Relaxed structures: Pnma NaMgF3(010) on Pnma BaCO3(101)

2 cells of NaMgF3(010) on 1 of BaCO3(101), with [001] along [010]; the film is strained by +1.0% and +0.2% in the plane and −0.2% along its normal. The learned potential PET-MAD placed the film on the substrate, for up to three pairs of terminations. DFT then relaxed up to 6 Å on each side of the interface, with the rest of the substrate held and the rest of the film rigid, and the same atoms of each slab alone.

The interface (16 Ba, 16 C, 60 F, 20 Mg, 20 Na and 48 O atoms), relaxed in r2SCAN+rVV10:
180
Lattice="5.3228 0 0 0 10.9029 0 0 0 51.84" pbc="T T F"
O 2.86 10.708 6.721
O 5.108 10.702 6.732
C 3.984 0.339 7.021
Ba 1.323 2.091 7.086
O 0.213 4.519 7.538
O 3.985 1.497 7.633
O 2.439 4.506 7.552
C 1.327 5.086 7.811
Ba 1.328 8.829 7.827
O 1.331 6.248 8.41
O 3.989 8.286 8.675
Ba 3.989 5.659 9.436
C 3.989 9.294 9.47
O 1.33 2.111 9.706
O 2.875 9.822 9.85
O 5.105 9.817 9.855
Ba 3.992 1.452 10.415
C 1.33 3.216 10.383
O 2.446 3.745 10.74
O 0.215 3.75 10.734
O 2.871 7.011 11.754
O 5.113 7.011 11.754
C 3.992 7.542 12.126
Ba 1.331 9.323 12.077
O 0.21 0.952 12.618
O 2.452 0.952 12.618
O 3.992 8.628 12.83
Ba 1.331 5.095 12.938
C 1.331 1.482 12.992
O 1.331 2.512 13.776
O 3.992 4.622 13.846
C 3.992 5.652 14.63
Ba 3.992 2.038 14.684
O 1.331 9.408 14.792
O 2.871 6.181 15.004
O 5.113 6.181 15.004
Ba 3.992 8.714 15.545
C 1.331 10.495 15.496
O 0.21 0.122 15.868
O 2.452 0.122 15.868
O 2.871 3.404 16.884
O 5.113 3.404 16.884
Ba 1.331 5.716 17.207
C 3.992 3.935 17.256
O 0.21 8.248 17.748
O 2.452 8.248 17.748
O 3.992 5.021 17.96
Ba 1.331 1.488 18.068
C 1.331 8.778 18.122
O 1.331 9.807 18.906
O 3.992 1.014 18.976
C 3.992 2.044 19.76
Ba 3.992 9.334 19.814
O 1.331 5.801 19.922
O 2.871 2.574 20.134
O 5.113 2.574 20.134
C 1.331 6.887 20.626
Ba 3.992 5.106 20.675
O 0.205 7.4 20.997
O 2.437 7.43 20.99
O 2.882 10.743 21.969
O 5.114 10.65 22.147
C 3.989 0.325 22.406
Ba 1.372 2.151 22.367
O 2.364 4.785 22.776
O 0.149 4.572 22.953
O 3.994 1.429 23.086
C 1.251 5.152 23.306
Ba 1.252 8.631 23.256
O 3.96 7.994 24.13
O 1.23 6.077 24.202
O 2.865 9.762 24.917
Ba 3.878 5.478 25.031
C 3.882 8.988 24.953
O 2.12 3.26 25.131
Ba 3.986 1.024 25.776
O 4.864 9.242 25.763
C 1.196 2.792 25.86
O 1.271 1.54 26.237
O 0.128 3.463 26.167
F 3.35 7.528 27.411
F 3.095 4.918 27.535
F 2.94 10.402 27.732
Mg 4.46 9.105 27.882
F 3.368 2.18 27.966
Mg 4.582 3.725 28.136
Mg 1.954 6.444 28.147
Mg 1.747 1.016 28.185
F 0.699 7.925 28.341
F 0.229 10.697 28.349
F 0.435 5.266 28.403
F 0.664 2.517 28.758
Na 1.738 9.398 29.842
F 3.985 8.916 29.877
F 2.299 0.737 30.028
Na 4.49 1.218 29.977
F 3.986 3.721 30.008
F 2.433 6.284 29.991
Na 4.669 6.687 29.951
Na 1.775 3.964 30.08
F 0.771 8.04 31.445
F 0.295 5.32 31.495
F 0.204 10.767 31.483
F 0.757 2.592 31.56
Mg 4.484 9.147 31.834
Mg 1.808 0.952 31.894
Mg 4.503 3.715 31.891
Mg 1.86 6.446 31.892
F 3.414 2.091 32.218
F 2.919 4.832 32.29
F 3.439 7.544 32.266
F 2.898 10.248 32.261
Na 4.422 0.693 33.775
F 1.316 1.153 33.775
Na 1.902 3.419 33.776
F 5.006 3.875 33.775
Na 4.422 6.144 33.775
F 1.316 6.604 33.775
Na 1.902 8.87 33.776
F 5.006 9.327 33.775
F 3.422 2.098 35.282
F 2.9 4.822 35.281
F 3.422 7.549 35.282
F 2.9 10.273 35.281
Mg 1.831 0.988 35.66
Mg 4.493 3.713 35.66
Mg 1.831 6.44 35.66
Mg 4.493 9.164 35.66
F 0.762 2.603 36.038
F 0.238 5.33 36.035
F 0.762 8.055 36.038
F 0.238 10.782 36.035
F 2.344 0.822 37.544
Na 4.56 1.279 37.543
F 3.978 3.547 37.544
Na 1.761 4.006 37.544
F 2.344 6.273 37.544
Na 4.56 6.731 37.543
F 3.978 8.999 37.544
Na 1.761 9.458 37.544
F 0.761 2.602 39.049
F 0.761 8.053 39.049
F 0.237 5.33 39.053
F 0.237 10.781 39.053
Mg 1.83 0.986 39.428
Mg 4.492 3.711 39.428
Mg 1.83 6.438 39.428
Mg 4.492 9.162 39.428
F 3.422 2.096 39.806
F 2.899 4.821 39.807
F 3.422 7.548 39.806
F 2.899 10.272 39.807
Na 4.418 0.693 41.306
F 1.323 1.156 41.325
Na 1.903 3.421 41.309
F 4.998 3.877 41.324
Na 4.418 6.145 41.306
F 1.323 6.607 41.325
Na 1.903 8.872 41.309
F 4.998 9.329 41.324
F 3.439 2.08 42.848
F 2.884 4.804 42.848
F 3.439 7.531 42.848
F 2.884 10.256 42.848
Mg 1.818 0.993 43.23
Mg 4.506 3.717 43.229
Mg 1.818 6.444 43.23
Mg 4.506 9.168 43.229
F 0.787 2.626 43.587
F 0.214 5.351 43.584
F 0.787 8.078 43.587
F 0.214 10.802 43.584
Na 4.402 1.305 44.942
Na 1.918 4.031 44.941
Na 4.402 6.756 44.942
Na 1.918 9.482 44.941
F 2.25 0.804 45.12
F 4.07 3.53 45.119
F 2.25 6.256 45.12
F 4.07 8.982 45.119

The strained slab of Pnma NaMgF3(010) alone (60 F, 20 Mg and 20 Na atoms), relaxed in r2SCAN+rVV10:
100
Lattice="5.3228 0 0 0 10.9029 0 0 0 30.72" pbc="T T F"
F 3.345 2.181 6.648
F 3.345 7.632 6.648
F 2.97 4.905 6.651
F 2.97 10.357 6.651
Mg 1.905 0.998 7.085
Mg 4.412 3.723 7.085
Mg 1.905 6.449 7.085
Mg 4.412 9.174 7.085
F 0.644 2.494 7.322
F 0.351 5.22 7.322
F 0.644 7.946 7.322
F 0.351 10.671 7.322
Na 4.593 1.223 8.857
Na 1.725 3.95 8.858
Na 4.593 6.675 8.857
Na 1.725 9.402 8.858
F 2.352 0.825 8.96
F 3.965 3.549 8.96
F 2.352 6.276 8.96
F 3.965 9 8.96
F 0.752 2.584 10.432
F 0.243 5.31 10.433
F 0.752 8.036 10.432
F 0.243 10.762 10.433
Mg 1.83 0.973 10.849
Mg 4.488 3.698 10.849
Mg 1.83 6.424 10.849
Mg 4.488 9.149 10.849
F 3.41 2.095 11.243
F 2.907 4.821 11.242
F 3.41 7.546 11.243
F 2.907 10.272 11.242
Na 4.419 0.69 12.741
F 1.314 1.15 12.741
Na 1.9 3.417 12.741
F 5.003 3.873 12.741
Na 4.419 6.142 12.741
F 1.314 6.602 12.741
Na 1.9 8.868 12.741
F 5.003 9.324 12.741
F 3.42 2.095 14.248
F 2.897 4.819 14.247
F 3.42 7.547 14.248
F 2.897 10.271 14.247
Mg 1.828 0.986 14.626
Mg 4.49 3.711 14.625
Mg 1.828 6.437 14.626
Mg 4.49 9.162 14.625
F 0.759 2.601 15.003
F 0.236 5.328 15.001
F 0.759 8.053 15.003
F 0.236 10.779 15.001
F 2.341 0.82 16.51
Na 4.557 1.277 16.509
F 3.975 3.545 16.509
Na 1.758 4.004 16.51
F 2.341 6.271 16.51
Na 4.557 6.729 16.509
F 3.975 8.996 16.509
Na 1.758 9.455 16.51
F 0.758 2.599 18.015
F 0.235 5.327 18.018
F 0.758 8.051 18.015
F 0.235 10.779 18.018
Mg 1.827 0.984 18.394
Mg 4.489 3.709 18.394
Mg 1.827 6.436 18.394
Mg 4.489 9.16 18.394
F 3.419 2.094 18.772
F 2.897 4.819 18.773
F 3.419 7.545 18.772
F 2.897 10.27 18.773
Na 4.416 0.691 20.272
F 1.32 1.153 20.291
Na 1.901 3.418 20.275
F 4.995 3.875 20.29
Na 4.416 6.143 20.272
F 1.32 6.605 20.291
Na 1.901 8.87 20.275
F 4.995 9.326 20.29
F 3.436 2.078 21.814
F 2.881 4.802 21.814
F 3.436 7.529 21.814
F 2.881 10.254 21.814
Mg 1.815 0.99 22.195
Mg 4.503 3.715 22.195
Mg 1.815 6.442 22.195
Mg 4.503 9.166 22.195
F 0.784 2.624 22.552
F 0.211 5.349 22.55
F 0.784 8.075 22.552
F 0.211 10.8 22.55
Na 4.4 1.302 23.908
Na 1.915 4.029 23.906
Na 4.4 6.754 23.908
Na 1.915 9.48 23.906
F 2.248 0.802 24.086
F 4.068 3.528 24.085
F 2.248 6.253 24.086
F 4.068 8.979 24.085

The interface (16 Ba, 16 C, 60 F, 20 Mg, 20 Na and 48 O atoms), relaxed in r2SCAN+rVV10:
180
Lattice="5.3228 0 0 0 10.9029 0 0 0 51.84" pbc="T T F"
O 2.86 10.708 6.67
O 5.108 10.702 6.68
C 3.984 0.339 6.97
Ba 1.323 2.091 7.035
O 0.213 4.519 7.486
O 2.439 4.506 7.5
O 3.985 1.497 7.582
C 1.327 5.086 7.76
Ba 1.328 8.829 7.776
O 1.331 6.248 8.358
O 3.989 8.286 8.623
Ba 3.989 5.659 9.384
C 3.989 9.294 9.419
O 1.33 2.111 9.655
O 2.875 9.822 9.799
O 5.105 9.817 9.804
C 1.33 3.216 10.331
Ba 3.992 1.452 10.363
O 2.446 3.745 10.688
O 0.215 3.75 10.682
O 2.871 7.011 11.703
O 5.113 7.011 11.703
Ba 1.331 9.323 12.026
C 3.992 7.542 12.075
O 0.21 0.952 12.567
O 2.452 0.952 12.567
O 3.992 8.628 12.779
C 1.331 1.482 12.94
Ba 1.331 5.095 12.886
O 1.331 2.512 13.724
O 3.992 4.622 13.795
Ba 3.992 2.038 14.633
C 3.992 5.652 14.579
O 1.331 9.408 14.74
O 2.871 6.181 14.952
O 5.113 6.181 14.952
C 1.331 10.495 15.444
Ba 3.992 8.714 15.493
O 0.21 0.122 15.816
O 2.452 0.122 15.816
O 2.871 3.404 16.833
O 5.113 3.404 16.833
C 3.992 3.935 17.205
Ba 1.331 5.716 17.156
O 0.21 8.248 17.697
O 2.452 8.248 17.697
O 3.992 5.021 17.909
Ba 1.331 1.488 18.016
C 1.331 8.778 18.07
O 3.992 1.014 18.925
O 1.331 9.807 18.854
C 3.992 2.044 19.709
Ba 3.992 9.334 19.763
O 1.331 5.801 19.87
O 2.871 2.574 20.082
O 5.113 2.574 20.082
Ba 3.992 5.106 20.623
C 1.331 6.887 20.574
O 2.442 7.428 20.935
O 0.21 7.4 20.959
O 2.846 10.677 21.967
O 5.082 10.662 22.055
Ba 1.32 2.103 22.326
C 3.953 0.304 22.36
O 2.407 4.768 22.721
O 0.193 4.583 22.898
O 3.938 1.41 23.029
C 1.3 5.17 23.227
Ba 1.301 8.703 23.192
O 1.282 6.13 24.087
O 3.968 8.086 24.081
Ba 3.964 5.503 24.912
C 3.969 9.047 24.946
O 2.887 9.726 25.128
O 1.095 1.635 25.186
O 2.262 3.519 25.269
C 1.177 2.898 25.511
O 5.049 9.335 25.589
Ba 3.792 1.26 25.745
O 0.154 3.489 26.024
Na 1.544 10.008 27.017
F 3.94 5.474 27.674
F 2.149 7.95 27.702
F 2.465 2.465 27.801
F 3.642 10.668 27.813
Na 1.722 5.73 27.914
Na 4.3 8.5 27.88
Na 4.457 3.288 28.055
F 0.59 9.773 29.1
F 0.08 1.653 29.211
F 0.662 4.359 29.272
F 0.117 7.1 29.254
Mg 4.347 0.031 29.609
Mg 1.752 2.635 29.588
Mg 4.382 5.524 29.646
Mg 1.7 8.211 29.619
F 3.31 3.904 29.985
F 2.761 6.578 30.003
F 3.305 9.27 30.033
F 2.845 1.148 30.197
F 4.931 0.139 31.513
Na 4.314 2.441 31.518
F 1.21 2.908 31.508
Na 1.795 5.144 31.517
F 4.901 5.661 31.526
F 1.198 8.379 31.515
Na 4.314 7.928 31.559
Na 1.806 10.629 31.557
F 2.793 1.121 33.038
F 3.316 3.849 33.039
F 2.793 6.573 33.038
F 3.316 9.3 33.039
Mg 4.386 0.013 33.416
Mg 1.724 2.739 33.416
Mg 4.386 5.464 33.416
Mg 1.724 8.191 33.416
F 0.132 1.63 33.792
F 0.655 4.355 33.794
F 0.132 7.082 33.792
F 0.655 9.806 33.794
Na 1.654 0.306 35.301
F 2.238 2.573 35.3
Na 4.454 3.031 35.3
F 3.872 5.298 35.3
Na 1.654 5.757 35.301
F 2.238 8.024 35.3
Na 4.454 8.482 35.3
F 3.872 10.75 35.3
F 0.131 1.629 36.809
F 0.654 4.353 36.806
F 0.131 7.081 36.809
F 0.654 9.804 36.806
Mg 4.385 0.011 37.185
Mg 1.723 2.737 37.185
Mg 4.385 5.462 37.185
Mg 1.723 8.189 37.185
F 2.793 1.121 37.563
F 3.315 3.847 37.562
F 2.793 6.572 37.563
F 3.315 9.299 37.562
F 4.9 0.175 39.069
Na 4.316 2.444 39.069
F 1.21 2.904 39.07
Na 1.796 5.17 39.07
F 4.9 5.626 39.069
Na 4.316 7.895 39.069
F 1.21 8.355 39.07
Na 1.796 10.621 39.07
F 2.802 1.122 40.572
F 3.308 3.849 40.571
F 2.802 6.574 40.572
F 3.308 9.301 40.571
Mg 4.386 0 40.958
Mg 1.726 2.727 40.959
Mg 4.386 5.452 40.958
Mg 1.726 8.179 40.959
F 0.139 1.613 41.368
F 0.647 4.338 41.372
F 0.139 7.065 41.368
F 0.647 9.789 41.372
F 2.242 2.58 42.848
F 3.867 5.306 42.848
F 2.242 8.031 42.848
F 3.867 10.758 42.848
Na 1.624 0.256 42.941
Na 4.487 2.982 42.939
Na 1.624 5.708 42.941
Na 4.487 8.434 42.939
F 0.246 1.526 44.502
F 0.539 4.251 44.498
F 0.246 6.978 44.502
F 0.539 9.702 44.498
Mg 4.309 0.027 44.722
Mg 1.801 2.753 44.72
Mg 4.309 5.478 44.722
Mg 1.801 8.205 44.72
F 2.872 1.216 45.166
F 3.234 3.945 45.173
F 2.872 6.668 45.166
F 3.234 9.396 45.173

The strained slab of Pnma NaMgF3(010) alone (60 F, 20 Mg and 20 Na atoms), relaxed in r2SCAN+rVV10:
100
Lattice="5.3228 0 0 0 10.9029 0 0 0 30.72" pbc="T T F"
F 2.149 2.548 6.637
F 3.962 5.273 6.637
F 2.151 8.004 6.636
F 3.964 10.729 6.637
Na 1.816 0.329 6.805
Na 4.297 3.054 6.803
Na 1.816 5.784 6.805
Na 4.3 8.51 6.805
F 0.098 1.667 8.184
F 0.692 4.392 8.181
F 0.1 7.116 8.179
F 0.691 9.843 8.182
Mg 4.398 0.021 8.523
Mg 1.715 2.747 8.522
Mg 4.398 5.472 8.521
Mg 1.715 8.198 8.522
F 2.777 1.108 8.907
F 3.335 3.834 8.907
F 2.778 6.56 8.906
F 3.336 9.285 8.907
F 4.891 0.182 10.431
Na 4.318 2.452 10.442
F 1.222 2.909 10.431
Na 1.794 5.178 10.441
F 4.891 5.634 10.431
Na 4.318 7.903 10.444
F 1.222 8.36 10.431
Na 1.793 10.63 10.441
F 2.795 1.123 11.951
F 3.317 3.85 11.952
F 2.795 6.574 11.951
F 3.317 9.301 11.952
Mg 4.388 0.014 12.329
Mg 1.726 2.74 12.329
Mg 4.388 5.465 12.329
Mg 1.726 8.192 12.329
F 0.134 1.631 12.705
F 0.657 4.356 12.707
F 0.134 7.083 12.705
F 0.657 9.807 12.707
Na 1.656 0.307 14.214
F 2.239 2.574 14.213
Na 4.455 3.032 14.213
F 3.873 5.3 14.213
Na 1.656 5.758 14.214
F 2.239 8.026 14.213
Na 4.455 8.483 14.213
F 3.873 10.751 14.213
F 0.133 1.631 15.722
F 0.656 4.354 15.719
F 0.133 7.082 15.722
F 0.656 9.806 15.719
Mg 4.387 0.012 16.098
Mg 1.725 2.739 16.098
Mg 4.387 5.463 16.098
Mg 1.725 8.19 16.098
F 2.795 1.122 16.477
F 3.317 3.848 16.476
F 2.795 6.573 16.477
F 3.317 9.3 16.476
F 4.901 0.176 17.982
Na 4.317 2.445 17.982
F 1.212 2.905 17.983
Na 1.798 5.171 17.983
F 4.901 5.628 17.982
Na 4.317 7.896 17.982
F 1.212 8.356 17.983
Na 1.798 10.623 17.983
F 2.804 1.123 19.485
F 3.309 3.85 19.484
F 2.804 6.575 19.485
F 3.309 9.302 19.484
Mg 4.388 0.001 19.872
Mg 1.727 2.728 19.872
Mg 4.388 5.453 19.872
Mg 1.727 8.18 19.872
F 0.141 1.614 20.281
F 0.649 4.339 20.285
F 0.141 7.066 20.281
F 0.649 9.79 20.285
F 2.244 2.581 21.761
F 3.869 5.307 21.761
F 2.244 8.033 21.761
F 3.869 10.759 21.761
Na 1.625 0.257 21.854
Na 4.488 2.984 21.852
Na 1.625 5.709 21.854
Na 4.488 8.435 21.852
F 0.248 1.528 23.415
F 0.54 4.252 23.411
F 0.248 6.979 23.415
F 0.54 9.703 23.411
Mg 4.311 0.028 23.635
Mg 1.802 2.754 23.633
Mg 4.311 5.479 23.635
Mg 1.802 8.206 23.633
F 2.874 1.217 24.08
F 3.235 3.946 24.086
F 2.874 6.669 24.08
F 3.235 9.397 24.086
